Relaxed point defects in Bi2O3 (P-421c)

Each is one defect in a periodic cell, named by the atoms that it adds and removes. Nearby atoms may have rearranged, and its site needn't be the most stable one. Unless it was free, the lattice is the bulk crystal's, which may come from another functional.

One O vacancy (Bi24O35, charge +2), loosely relaxed in r2SCAN:
59
Lattice="0 7.8512 5.6358 7.8512 0 5.6358 7.8512 7.8512 -5.6358" pbc="T T T"
O 6.376 6.156 -2.591
O 9.253 9.534 -2.6
O 11.771 7.945 -2.302
Bi 5.976 4.094 -1.463
Bi 9.723 11.594 -1.47
Bi 9.858 7.686 -1.384
Bi 5.794 7.985 -1.306
Bi 13.654 7.98 -1.316
O 7.835 11.778 -0.519
O 10.356 5.614 -0.287
O 5.377 10.08 -0.275
O 10.177 10.388 0.241
O 5.615 5.348 0.256
O 3.935 7.835 0.518
O 11.787 7.876 0.49
Bi 7.569 5.825 1.337
Bi 11.669 5.948 1.363
Bi 8.081 9.87 1.355
Bi 7.671 13.648 1.369
Bi 11.527 13.801 1.432
Bi 3.75 5.962 1.523
Bi 4.184 9.733 1.471
Bi 11.955 9.743 1.49
Bi 4.304 1.803 1.561
O 7.891 3.928 2.271
O 7.869 11.753 2.315
O 1.658 6.424 2.536
O 6.221 9.227 2.532
O 6.155 1.41 2.562
O 14.067 9.241 2.595
O 9.499 14.293 2.553
O 9.415 6.154 2.861
O 6.281 6.121 3.013
O 9.338 9.455 3.039
O 11.778 7.838 3.329
O 3.919 7.85 3.307
Bi 9.615 4.166 3.849
Bi 13.814 11.958 4.136
Bi 5.943 4.103 4.237
Bi 2.005 7.667 4.214
Bi 9.746 11.592 4.172
Bi 5.809 8.019 4.26
Bi 9.942 7.684 4.379
O 7.907 4.086 5.083
O 7.863 11.793 5.134
O 2.466 5.605 5.354
O 10.359 5.568 5.435
O 5.372 10.071 5.381
O 5.587 2.27 5.586
O 13.43 13.268 5.825
O 5.57 5.374 5.893
O 10.133 10.366 5.903
O 3.916 7.86 6.154
Bi 7.605 5.84 6.982
Bi 8.153 9.877 6.954
Bi 7.863 2.012 7.058
O 7.732 3.934 7.921
O 6.395 6.198 8.726
O 9.304 9.541 8.697

One Bi vacancy (Bi23O36, charge -3), loosely relaxed in r2SCAN:
59
Lattice="0 7.8512 5.6358 7.8512 0 5.6358 7.8512 7.8512 -5.6358" pbc="T T T"
O 6.397 6.145 -2.552
O 9.98 9.587 -2.549
O 11.875 7.579 -2.241
Bi 9.697 11.568 -1.525
Bi 5.919 4.069 -1.423
Bi 9.933 7.766 -1.424
Bi 5.805 8.074 -1.428
O 7.811 11.638 -0.449
O 2.576 2.226 -0.21
O 10.294 5.543 -0.223
O 5.539 5.264 0.31
O 10.066 10.475 0.374
O 11.695 7.874 0.543
O 3.91 7.847 0.551
Bi 7.574 5.815 1.301
Bi 8.106 9.909 1.334
Bi 4 1.927 1.441
Bi 11.562 5.953 1.423
Bi 4.109 9.774 1.398
Bi 7.623 13.68 1.368
Bi 11.521 13.781 1.445
Bi 12.062 9.762 1.475
Bi 3.645 6.018 1.577
O 7.788 3.925 2.226
O 7.858 11.776 2.315
O 1.681 6.677 2.491
O 13.96 9.157 2.47
O 9.491 14.338 2.534
O 6.17 1.469 2.639
O 9.462 6.401 2.563
O 6.151 9.34 2.564
O 6.362 6.226 3.019
O 9.208 9.478 3.149
O 11.718 7.761 3.38
O 3.911 7.935 3.388
Bi 13.921 12.012 4.037
Bi 9.698 3.723 4.096
Bi 5.953 4.1 4.207
Bi 9.741 11.567 4.173
Bi 5.858 0.191 4.321
Bi 9.833 7.599 4.292
Bi 5.832 8.087 4.267
Bi 2.024 7.864 4.367
O 7.857 3.943 5.089
O 7.847 11.816 5.087
O 5.169 2.265 5.262
O 13.108 10.109 5.275
O 2.435 5.685 5.371
O 10.297 5.508 5.505
O 5.599 10.084 5.478
O 13.429 13.215 5.841
O 10.072 10.315 5.863
O 5.566 5.268 5.953
O 3.967 7.845 6.209
Bi 7.746 5.735 7.039
Bi 7.93 9.865 6.961
O 7.936 4.029 8.185
O 9.238 9.582 8.645
O 6.512 6.261 8.757

One Bi vacancy (Bi23O36, charge -2, atomic moments summing to 0.9 μB), loosely relaxed in r2SCAN:
59
Lattice="0 7.8512 5.6358 7.8512 0 5.6358 7.8512 7.8512 -5.6358" pbc="T T T"
O 6.377 6.107 -2.507
O 10.233 9.734 -2.353
Bi 5.904 4.049 -1.443
Bi 9.942 7.684 -1.431
Bi 5.79 8.041 -1.417
Bi 9.664 11.579 -1.378
O 7.765 11.638 -0.368
O 2.615 2.226 -0.266
O 10.211 5.654 -0.269
O 5.498 5.228 0.305
O 3.899 7.859 0.525
O 11.598 7.907 0.522
O 10.105 10.671 0.543
Bi 7.512 5.788 1.276
Bi 4.084 1.92 1.367
Bi 11.464 5.993 1.425
Bi 4.127 9.789 1.379
Bi 8.13 9.888 1.42
Bi 7.56 13.671 1.397
Bi 11.552 13.747 1.39
Bi 12.13 9.741 1.506
Bi 3.639 6.04 1.584
O 7.751 3.917 2.236
O 14.004 9.012 2.416
O 7.806 11.768 2.364
O 9.478 14.358 2.441
O 6.183 9.299 2.521
O 6.151 1.417 2.589
O 0.21 4.034 2.631
O 9.41 6.438 2.561
O 6.267 6.191 2.977
O 3.915 7.986 3.341
O 9.179 9.507 3.257
O 11.712 7.722 3.366
O 11.86 15.334 3.36
Bi 9.693 3.738 4.075
Bi 13.894 12.018 4.083
Bi 5.959 4.072 4.222
Bi 5.841 8.038 4.224
Bi 9.713 11.576 4.173
Bi 5.84 0.169 4.286
Bi 9.844 7.559 4.332
Bi 2.026 7.938 4.318
O 7.868 3.941 5.101
O 2.591 5.629 5.146
O 7.823 11.817 5.104
O 13.058 10.103 5.2
O 5.211 2.243 5.29
O 10.296 5.517 5.493
O 5.65 10.041 5.459
O 13.359 13.193 5.848
O 5.599 5.262 5.972
O 10.075 10.46 5.951
O 3.954 7.808 6.162
Bi 7.946 9.881 6.925
Bi 7.788 5.724 7.058
O 9.522 6.773 8.063
O 9.214 9.605 8.655
O 6.538 6.232 8.77

One interstitial O atom (Bi24O37, charge -1, atomic moments summing to 0.9 μB), loosely relaxed in r2SCAN:
61
Lattice="0 7.8512 5.6358 7.8512 0 5.6358 7.8512 7.8512 -5.6358" pbc="T T T"
O 6.44 6.176 -2.525
O 9.252 9.593 -2.52
O 11.675 7.882 -2.383
Bi 5.974 4.143 -1.459
Bi 9.702 11.622 -1.473
Bi 9.824 7.717 -1.392
Bi 5.828 8.012 -1.342
Bi 13.668 7.977 -1.32
O 7.813 11.73 -0.514
O 10.28 5.606 -0.274
O 5.311 10.123 -0.288
O 2.307 2.377 0.172
O 5.562 5.311 0.304
O 10.179 10.476 0.285
O 3.895 7.845 0.513
O 11.655 7.885 0.534
Bi 0.152 2.066 1.322
Bi 7.687 13.655 1.317
Bi 7.635 5.784 1.364
Bi 11.544 5.956 1.407
Bi 8.122 9.872 1.365
Bi 4.181 1.868 1.461
Bi 3.689 5.993 1.535
Bi 4.15 9.729 1.467
Bi 12.002 9.74 1.498
Bi 11.54 13.846 1.498
O 7.867 3.896 2.299
O 7.892 11.708 2.358
O 6.247 9.235 2.504
O 9.46 14.358 2.525
O 6.223 1.435 2.625
O 9.512 6.373 2.586
O 1.617 6.523 2.579
O 14.043 9.215 2.573
O 6.436 6.124 3.106
O 9.351 9.468 3.082
O 4.02 7.849 3.271
O 11.791 7.786 3.351
Bi 13.798 11.97 4.131
Bi 9.77 3.723 4.179
Bi 5.967 4.078 4.203
Bi 9.735 11.57 4.177
Bi 9.899 7.611 4.293
Bi 2.028 7.746 4.326
Bi 5.871 8.041 4.253
O 7.877 3.952 5.11
O 7.851 11.771 5.137
O 5.435 10.089 5.387
O 5.498 2.229 5.502
O 10.308 5.555 5.464
O 2.347 5.679 5.458
O 13.377 13.294 5.765
O 5.552 5.278 5.921
O 10.118 10.382 5.924
O 4.059 7.831 6.139
Bi 7.611 5.863 6.99
Bi 8.069 9.86 6.999
O 7.848 4.024 7.974
O 6.288 6.208 8.637
O 9.359 9.548 8.676
O 7.866 7.853 10.905

One interstitial Bi atom (Bi25O36, charge +5), loosely relaxed in r2SCAN:
61
Lattice="0 7.8512 5.6358 7.8512 0 5.6358 7.8512 7.8512 -5.6358" pbc="T T T"
O 6.473 6.217 -2.761
O 9.55 9.243 -2.846
O 11.844 7.684 -2.31
Bi 9.907 7.489 -1.368
Bi 5.833 7.996 -1.378
Bi 9.834 11.56 -1.406
O 7.909 11.74 -0.516
O 4.831 5.196 -0.388
O 5.456 10.076 -0.294
O 10.235 5.531 -0.089
O 10.137 10.307 0.254
O 2.247 2.535 0.426
O 3.875 7.892 0.46
O 11.773 7.88 0.455
Bi 5.779 3.723 0.842
Bi 7.724 13.65 1.147
Bi 8.051 9.865 1.229
Bi 0.128 1.954 1.27
Bi 4.157 9.794 1.377
Bi 8.015 5.99 1.531
Bi 11.658 6.024 1.473
Bi 11.977 9.737 1.518
Bi 11.593 13.724 1.485
Bi 3.496 6.175 1.588
Bi 3.664 1.638 1.798
O 7.999 3.913 2.153
O 7.812 11.77 2.194
O 6.15 9.309 2.469
O 9.675 14.012 2.562
O 9.651 6.396 2.729
O 14.104 9.349 2.654
O 6.346 1.695 2.84
O 6.534 6.188 3.043
O 9.269 9.561 2.999
O 3.937 7.729 3.345
O 11.795 7.946 3.286
Bi 5.855 12.024 3.436
Bi 6.106 4.116 4.23
Bi 5.858 8.102 4.216
Bi 9.488 11.601 4.223
Bi 13.848 11.893 4.17
Bi 9.917 7.95 4.312
Bi 5.854 0.27 4.353
Bi 9.915 3.832 4.392
Bi 2.12 7.727 4.46
O 7.398 11.832 4.975
O 7.922 3.713 5.147
O 5.112 10.142 5.127
O 2.61 5.528 5.289
O 5.433 2.273 5.477
O 10.012 10.173 5.756
O 6.075 5.596 5.922
O 9.593 5.65 5.857
O 13.517 13.111 5.925
O 3.763 7.783 6.182
Bi 7.829 5.655 7.097
Bi 8.324 9.645 7.347
O 7.962 3.797 8.002
O 9.404 6.863 8.09
O 6.695 6.266 8.739
O 9.659 9.682 8.935

One interstitial Bi atom (Bi25O36, charge +3), loosely relaxed in r2SCAN:
61
Lattice="0 7.8512 5.6358 7.8512 0 5.6358 7.8512 7.8512 -5.6358" pbc="T T T"
O 6.423 6.198 -2.781
O 9.512 9.342 -2.831
O 11.785 7.724 -2.272
Bi 9.767 11.631 -1.471
Bi 9.843 7.568 -1.354
Bi 5.867 7.984 -1.368
O 7.871 11.755 -0.552
O 5.14 5.222 -0.346
O 5.507 10.032 -0.279
O 10.177 5.595 -0.096
O 10.172 10.373 0.195
O 2.238 2.727 0.489
O 3.906 7.876 0.518
O 11.753 7.884 0.488
Bi 5.868 3.63 0.874
Bi 8.14 9.887 1.24
Bi 7.728 13.697 1.164
Bi 11.658 6.005 1.442
Bi 4.25 9.771 1.403
Bi 12.018 9.731 1.516
Bi 11.538 13.685 1.504
Bi 7.979 6.014 1.581
Bi 3.549 6.082 1.573
Bi 3.621 1.649 1.793
O 8.047 3.901 2.056
O 7.852 11.799 2.168
O 6.242 9.255 2.511
O 1.658 6.594 2.59
O 14.098 9.272 2.603
O 9.501 14.143 2.591
O 6.385 1.471 2.668
O 9.632 6.403 2.752
O 9.364 9.587 2.987
O 6.584 6.175 3.167
O 11.819 7.887 3.339
O 3.98 7.712 3.39
Bi 5.9 11.996 3.461
Bi 13.828 11.938 4.113
Bi 9.559 11.588 4.217
Bi 5.88 0.15 4.272
Bi 5.957 4.116 4.294
Bi 5.859 8.106 4.277
Bi 9.911 3.931 4.381
Bi 2.118 7.672 4.425
Bi 9.965 7.87 4.38
O 7.473 11.625 4.93
O 7.891 3.918 5.109
O 5.064 10.141 5.11
O 2.456 5.53 5.385
O 5.54 2.3 5.542
O 9.982 5.766 5.64
O 10.139 10.252 5.794
O 5.572 5.382 5.946
O 13.459 13.118 5.894
O 3.724 7.769 6.223
Bi 7.936 2.096 6.855
Bi 7.648 5.824 6.985
Bi 8.42 9.643 7.286
O 7.815 3.912 7.943
O 6.471 6.172 8.788
O 9.65 9.642 8.93

One interstitial Bi atom (Bi25O36, charge +2, atomic moments summing to 0.8 μB), relaxed in r2SCAN:
61
Lattice="0 7.8512 5.6358 7.8512 0 5.6358 7.8512 7.8512 -5.6358" pbc="T T T"
O 6.458 6.249 -2.77
O 9.42 9.31 -2.83
O 11.766 7.681 -2.265
Bi 9.764 11.63 -1.478
Bi 9.837 7.544 -1.331
Bi 5.834 8.033 -1.333
O 7.868 11.757 -0.565
O 5.273 5.275 -0.252
O 5.486 10.08 -0.244
O 10.218 5.59 -0.102
O 10.139 10.308 0.168
O 2.132 2.481 0.332
O 3.88 7.931 0.498
O 11.76 7.878 0.505
Bi 5.722 3.564 1.015
Bi 8.106 9.877 1.248
Bi 7.741 13.706 1.161
Bi 4.21 9.803 1.442
Bi 7.964 5.934 1.545
Bi 11.663 6.007 1.468
Bi 3.618 6.074 1.511
Bi 11.945 9.736 1.517
Bi 11.547 13.669 1.503
Bi 3.503 1.599 1.752
O 7.898 11.808 2.139
O 8.309 3.965 2.299
O 6.229 9.271 2.522
O 1.72 6.398 2.639
O 9.5 14.123 2.609
O 6.323 1.497 2.659
O 9.631 6.496 2.669
O 14.039 9.355 2.666
O 9.346 9.575 2.986
O 6.588 6.196 3.161
O 3.979 7.741 3.368
O 11.804 7.887 3.351
Bi 6.023 12.055 3.575
Bi 9.67 11.625 4.146
Bi 13.824 11.948 4.123
Bi 5.867 0.17 4.251
Bi 9.858 3.854 4.291
Bi 5.953 4.144 4.333
Bi 5.857 8.098 4.269
Bi 2.102 7.669 4.371
Bi 9.932 7.859 4.365
O 7.687 11.756 4.912
O 7.882 3.89 5.146
O 5.037 10.155 5.127
O 2.438 5.478 5.418
O 5.459 2.336 5.545
O 10.034 5.702 5.597
O 10.151 10.289 5.782
O 13.472 13.151 5.894
O 5.6 5.411 5.981
O 3.709 7.711 6.179
Bi 7.859 2.083 6.864
Bi 7.719 5.84 7.007
Bi 8.349 9.788 7.159
O 7.843 3.914 7.938
O 6.529 6.202 8.804
O 9.615 9.556 8.793

O in place of one Bi atom (Bi23O37, charge +1, atomic moments summing to 1.7 μB), loosely relaxed in r2SCAN:
60
Lattice="0 7.8512 5.6358 7.8512 0 5.6358 7.8512 7.8512 -5.6358" pbc="T T T"
O 9.138 9.764 -3.168
O 6.397 6.194 -2.488
O 11.797 7.738 -2.285
Bi 5.933 4.121 -1.457
Bi 5.698 8.023 -1.302
Bi 9.979 7.467 -1.237
Bi 9.872 11.796 -1.16
O 7.892 11.799 -0.446
O 2.668 2.198 -0.35
O 10.34 5.626 -0.218
O 5.307 10.099 -0.25
O 5.551 5.302 0.285
O 11.687 7.814 0.541
O 3.823 7.858 0.517
O 10.186 10.506 0.566
Bi 4.157 1.927 1.298
Bi 7.561 5.789 1.274
Bi 12.105 9.697 1.385
Bi 8.008 9.862 1.449
Bi 3.624 5.993 1.546
Bi 4.051 9.757 1.47
Bi 7.674 13.712 1.45
Bi 11.69 13.823 1.546
Bi 11.545 5.961 1.572
O 0.537 2.648 1.704
O 7.775 3.904 2.226
O 7.801 11.769 2.347
O 6.167 1.396 2.492
O 9.469 6.425 2.536
O 6.158 9.22 2.505
O 1.634 6.411 2.583
O 13.898 9.198 2.55
O 9.543 14.122 2.704
O 6.367 6.157 3.028
O 9.114 9.496 3.238
O 3.904 7.869 3.319
O 11.685 7.782 3.354
Bi 9.702 3.743 4.033
Bi 6.011 4.111 4.122
Bi 9.712 11.533 4.105
Bi 5.879 0.193 4.192
Bi 5.829 7.983 4.226
Bi 9.811 7.551 4.32
Bi 2.047 7.965 4.345
Bi 13.814 11.979 4.29
O 7.888 4.018 5.071
O 7.858 11.841 5.091
O 5.198 2.185 5.198
O 10.315 5.514 5.424
O 5.642 10.081 5.46
O 2.386 5.665 5.59
O 5.577 5.279 5.878
O 10.097 10.435 5.909
O 13.435 13.182 5.977
O 4 7.818 6.151
Bi 7.986 9.902 6.844
Bi 7.705 5.792 6.931
O 7.973 3.836 8.022
O 6.435 6.106 8.636
O 9.254 9.536 8.578

O in place of one Bi atom (Bi23O37, charge -1), loosely relaxed in r2SCAN:
60
Lattice="0 7.8512 5.6358 7.8512 0 5.6358 7.8512 7.8512 -5.6358" pbc="T T T"
O 6.378 6.078 -2.479
O 11.777 7.796 -2.315
O 8.872 9.748 -2.305
Bi 5.93 4.07 -1.471
Bi 5.86 8.033 -1.507
Bi 9.932 7.575 -1.286
Bi 9.794 11.725 -1.234
O 7.84 11.931 -0.404
O 2.684 2.196 -0.338
O 10.29 5.659 -0.266
O 5.354 10.103 -0.32
O 5.529 5.207 0.305
O 3.85 7.841 0.504
O 11.63 7.88 0.516
O 10.111 10.567 0.502
Bi 4.154 1.913 1.32
Bi 7.542 5.78 1.262
Bi 4.119 9.744 1.396
Bi 8.073 9.912 1.371
Bi 7.641 13.726 1.406
Bi 3.626 5.996 1.532
Bi 11.506 6.015 1.505
Bi 12.163 9.725 1.465
Bi 11.619 13.809 1.5
O 0.814 2.601 2.092
O 7.807 3.904 2.206
O 13.992 8.851 2.245
O 7.806 11.786 2.329
O 6.188 1.423 2.524
O 1.635 6.531 2.516
O 9.433 6.462 2.524
O 6.177 9.258 2.529
O 9.515 14.201 2.66
O 6.347 6.156 3.001
O 9.166 9.514 3.18
O 11.723 7.773 3.346
O 3.918 7.864 3.331
Bi 9.72 3.722 4.038
Bi 6.001 4.067 4.14
Bi 9.714 11.561 4.088
Bi 5.828 0.229 4.242
Bi 5.847 7.988 4.214
Bi 13.818 12.032 4.236
Bi 9.85 7.594 4.297
Bi 2.033 7.92 4.318
O 7.887 3.915 5.076
O 7.851 11.804 5.076
O 5.162 2.205 5.182
O 10.285 5.518 5.433
O 2.367 5.694 5.544
O 5.656 10.04 5.489
O 5.562 5.235 5.889
O 10.121 10.428 5.864
O 13.389 13.255 5.928
O 4.029 7.814 6.147
Bi 8.007 9.887 6.856
Bi 7.732 5.7 6.966
O 7.883 3.83 8.118
O 9.278 9.553 8.574
O 6.478 6.125 8.663

O in place of one Bi atom (Bi23O37, charge -3), loosely relaxed in r2SCAN:
60
Lattice="0 7.8512 5.6358 7.8512 0 5.6358 7.8512 7.8512 -5.6358" pbc="T T T"
O 6.318 6.177 -2.596
O 11.746 7.871 -2.277
O 9.25 9.41 -2.31
Bi 5.824 8.128 -1.485
Bi 5.901 4.048 -1.372
Bi 9.655 11.581 -1.446
Bi 9.934 7.519 -1.218
O 2.8 2.263 -0.456
O 7.795 11.743 -0.392
O 10.523 5.446 -0.258
O 9.978 10.335 0.329
O 5.537 5.253 0.366
O 3.928 7.844 0.517
O 11.727 7.838 0.565
Bi 7.555 5.841 1.313
Bi 7.974 9.911 1.305
Bi 3.859 1.914 1.401
Bi 4.029 9.782 1.357
Bi 7.69 13.705 1.413
Bi 11.591 13.794 1.422
Bi 11.687 5.935 1.483
Bi 11.993 9.763 1.474
Bi 3.599 6.038 1.569
O 1.678 1.605 1.895
O 7.811 3.943 2.203
O 7.811 11.769 2.324
O 13.903 9.231 2.42
O 9.498 6.373 2.543
O 6.071 9.394 2.581
O 6.236 1.627 2.759
O 9.497 14.096 2.757
O 6.391 6.236 3.042
O 9.116 9.446 3.09
O 3.894 7.904 3.337
O 11.709 7.824 3.356
Bi 9.681 3.811 4.021
Bi 9.707 11.534 4.09
Bi 13.891 12.062 4.07
Bi 5.962 4.035 4.163
Bi 5.788 0.245 4.313
Bi 9.818 7.63 4.26
Bi 2.01 7.985 4.302
Bi 5.799 8.103 4.26
O 7.857 3.904 5.085
O 7.865 11.883 5.081
O 5.081 2.272 5.248
O 13.13 10.157 5.295
O 2.381 5.587 5.432
O 10.278 5.514 5.484
O 5.679 10.085 5.528
O 10.04 10.199 5.739
O 13.502 13.319 5.841
O 5.532 5.192 5.938
O 4.003 7.834 6.129
Bi 7.87 9.87 6.941
Bi 7.678 5.77 7.017
O 9.466 6.755 8.081
O 7.903 4.169 8.294
O 6.272 6.345 8.588
O 9.292 9.624 8.579

O in place of one Bi atom (Bi23O37, charge -5), loosely relaxed in r2SCAN:
60
Lattice="0 7.8512 5.6358 7.8512 0 5.6358 7.8512 7.8512 -5.6358" pbc="T T T"
O 6.435 6.285 -2.599
O 10.22 9.642 -2.447
Bi 5.984 4.164 -1.5
Bi 9.904 7.761 -1.435
Bi 5.835 8.069 -1.378
Bi 9.736 11.624 -1.424
Bi 13.703 8.017 -1.298
O 7.798 11.496 -0.45
O 2.47 2.328 -0.107
O 10.163 5.6 -0.124
O 5.581 5.362 0.267
O 10.103 10.598 0.488
O 3.876 7.88 0.567
O 11.604 7.955 0.608
Bi 7.736 13.736 1.243
Bi 7.649 5.841 1.269
Bi 4.057 2.076 1.397
Bi 11.591 5.994 1.403
Bi 8.15 9.873 1.44
Bi 4.139 9.763 1.506
Bi 12.025 9.837 1.548
Bi 11.552 13.85 1.497
Bi 3.706 6.073 1.655
O 7.778 3.964 2.23
O 1.699 6.686 2.529
O 6.196 9.29 2.515
O 7.889 11.667 2.467
O 9.456 14.352 2.521
O 6.121 1.502 2.586
O 9.478 6.375 2.644
O 13.943 9.357 2.664
O 6.396 6.244 2.966
O 9.312 9.456 3.239
O 4.033 7.852 3.318
O 11.76 7.685 3.438
O 11.768 15.107 3.476
Bi 13.917 11.959 4.044
Bi 9.674 3.776 4.13
Bi 5.935 4.18 4.193
Bi 9.736 11.581 4.219
Bi 5.866 8.021 4.272
Bi 9.884 7.566 4.372
Bi 1.962 7.931 4.516
O 7.833 4.09 5.096
O 7.845 11.865 5.136
O 5.522 10.152 5.339
O 5.186 2.475 5.425
O 13.056 10.172 5.359
O 2.267 5.724 5.517
O 10.325 5.515 5.564
O 5.484 5.617 5.688
O 13.371 13.303 5.734
O 10.065 10.402 5.978
O 3.971 7.939 6.303
Bi 7.926 9.894 6.992
Bi 7.825 5.822 7.104
O 7.991 4.1 8.232
O 6.423 6.287 8.673
O 9.124 9.62 8.725
O 7.81 7.668 11.094

O in place of one Bi atom (Bi23O37, charge -2, atomic moments summing to 0.8 μB), loosely relaxed in r2SCAN:
60
Lattice="0 7.8512 5.6358 7.8512 0 5.6358 7.8512 7.8512 -5.6358" pbc="T T T"
O 6.338 6.135 -2.554
O 11.682 7.871 -2.259
O 9.066 9.461 -2.346
Bi 5.827 8.09 -1.462
Bi 5.921 4.094 -1.436
Bi 9.677 11.714 -1.368
Bi 9.924 7.448 -1.156
O 2.801 2.249 -0.45
O 7.795 11.778 -0.351
O 10.483 5.498 -0.246
O 5.539 5.257 0.331
O 10.027 10.403 0.348
O 3.897 7.847 0.508
O 11.718 7.839 0.557
Bi 4.101 1.938 1.317
Bi 7.55 5.813 1.288
Bi 8.036 9.907 1.302
Bi 4.075 9.773 1.364
Bi 7.696 13.696 1.418
Bi 11.678 5.943 1.505
Bi 12.057 9.757 1.471
Bi 11.626 13.821 1.482
Bi 3.587 6.031 1.551
O 1.642 1.807 2.016
O 7.784 3.921 2.204
O 7.821 11.759 2.335
O 13.944 9.132 2.395
O 9.499 6.393 2.512
O 6.113 9.337 2.539
O 6.119 1.529 2.585
O 9.479 14.094 2.779
O 6.38 6.204 3.026
O 9.157 9.471 3.111
O 3.903 7.883 3.327
O 11.729 7.781 3.352
Bi 9.667 3.771 4.026
Bi 9.715 11.52 4.078
Bi 13.881 12.051 4.09
Bi 5.767 0.23 4.249
Bi 5.966 4.044 4.18
Bi 5.83 8.042 4.203
Bi 9.833 7.589 4.256
Bi 2.029 7.981 4.326
O 7.853 3.9 5.119
O 7.863 11.852 5.075
O 5.141 2.243 5.234
O 13.129 10.137 5.275
O 10.29 5.526 5.444
O 2.343 5.632 5.487
O 5.695 10.089 5.516
O 10.049 10.289 5.816
O 13.495 13.343 5.835
O 5.509 5.197 5.926
O 4.033 7.832 6.144
Bi 7.923 9.874 6.891
Bi 7.655 5.784 7.017
O 9.462 6.723 8.112
O 7.879 4.222 8.35
O 6.139 6.329 8.503
O 9.181 9.6 8.642

O in place of one Bi atom (Bi23O37, charge -4, atomic moments summing to 0.9 μB), loosely relaxed in r2SCAN:
60
Lattice="0 7.8512 5.6358 7.8512 0 5.6358 7.8512 7.8512 -5.6358" pbc="T T T"
O 6.431 6.222 -2.533
O 10.111 9.69 -2.43
O 11.753 7.43 -2.221
Bi 5.964 4.16 -1.462
Bi 9.701 11.664 -1.463
Bi 9.876 7.808 -1.407
Bi 5.809 8.08 -1.369
Bi 13.7 8.001 -1.293
O 7.785 11.619 -0.432
O 2.554 2.247 -0.152
O 10.176 5.618 -0.166
O 5.55 5.318 0.314
O 10.104 10.678 0.479
O 3.865 7.882 0.578
O 11.527 7.96 0.601
Bi 7.603 5.829 1.322
Bi 7.698 13.739 1.322
Bi 4.088 2.002 1.425
Bi 11.548 6.004 1.405
Bi 8.164 9.932 1.401
Bi 4.127 9.786 1.475
Bi 12.049 9.821 1.529
Bi 11.551 13.859 1.537
Bi 3.665 6.063 1.643
O 7.801 3.941 2.258
O 7.872 11.74 2.419
O 6.206 9.323 2.535
O 9.452 14.368 2.543
O 9.459 6.379 2.64
O 1.674 6.7 2.557
O 13.941 9.235 2.58
O 6.173 1.491 2.658
O 6.372 6.221 3.034
O 9.28 9.484 3.216
O 4.012 7.922 3.342
O 11.737 7.707 3.43
Bi 13.895 12.012 4.042
Bi 9.71 3.75 4.138
Bi 5.955 4.109 4.246
Bi 9.73 11.609 4.212
Bi 5.884 8.09 4.265
Bi 9.858 7.587 4.354
Bi 2.021 7.9 4.431
O 7.869 4.011 5.114
O 7.842 11.843 5.137
O 13.075 10.15 5.333
O 5.211 2.325 5.365
O 5.585 10.127 5.422
O 2.372 5.811 5.463
O 10.302 5.52 5.566
O 13.365 13.348 5.741
O 5.586 5.349 5.934
O 10.074 10.422 5.963
O 4.067 7.893 6.266
Bi 7.723 5.779 7.044
Bi 7.964 9.889 6.988
O 7.919 4.095 8.22
O 6.337 6.276 8.637
O 9.244 9.612 8.686
O 7.879 7.742 10.904

Bi in place of one O atom (Bi25O35, charge +1), loosely relaxed in r2SCAN:
60
Lattice="0 7.8512 5.6358 7.8512 0 5.6358 7.8512 7.8512 -5.6358" pbc="T T T"
Bi 8.291 9.244 -4.147
O 6.698 6.207 -2.367
O 9.415 9.487 -2.395
O 11.83 7.823 -2.274
Bi 5.991 4.115 -1.528
Bi 9.991 7.519 -1.258
Bi 5.825 8.009 -1.33
Bi 9.796 11.631 -1.342
O 7.799 11.737 -0.651
O 10.454 5.454 -0.208
O 5.296 10.189 -0.209
O 2.209 2.29 0.136
O 5.561 5.319 0.215
O 10.071 10.474 0.397
O 11.672 7.808 0.542
O 3.856 7.857 0.51
Bi 7.673 5.835 1.183
Bi 7.986 9.844 1.344
Bi 4.144 1.916 1.436
Bi 3.731 5.954 1.421
Bi 11.676 13.807 1.43
Bi 4.028 9.733 1.484
Bi 11.828 9.688 1.533
Bi 7.81 13.674 1.452
Bi 11.507 5.947 1.608
O 7.79 3.998 2.233
O 7.87 11.713 2.32
O 9.458 6.451 2.505
O 6.131 1.55 2.586
O 14.052 9.143 2.559
O 6.157 9.357 2.576
O 1.758 6.316 2.749
O 9.703 14.066 2.672
O 6.395 6.27 2.867
O 9.328 9.446 2.983
O 3.937 7.879 3.327
O 11.777 7.701 3.37
Bi 5.854 4.288 3.741
Bi 9.751 11.535 4.12
Bi 9.602 3.673 4.197
Bi 5.832 0.349 4.319
Bi 9.837 7.657 4.273
Bi 5.831 8.047 4.26
Bi 2.091 7.753 4.366
Bi 13.63 12.113 4.48
O 7.588 3.802 4.883
O 7.871 11.78 5.085
O 5.161 2.452 5.426
O 5.406 10.113 5.386
O 5.532 5.523 5.499
O 2.4 5.611 5.508
O 10.156 5.56 5.495
O 10.067 10.209 5.802
O 3.914 7.87 6.15
O 13.506 13.269 6.2
Bi 6.637 3.758 6.91
Bi 7.998 9.902 6.914
Bi 7.865 6.416 7.161
O 9.255 9.511 8.642
O 6.553 6.379 8.879
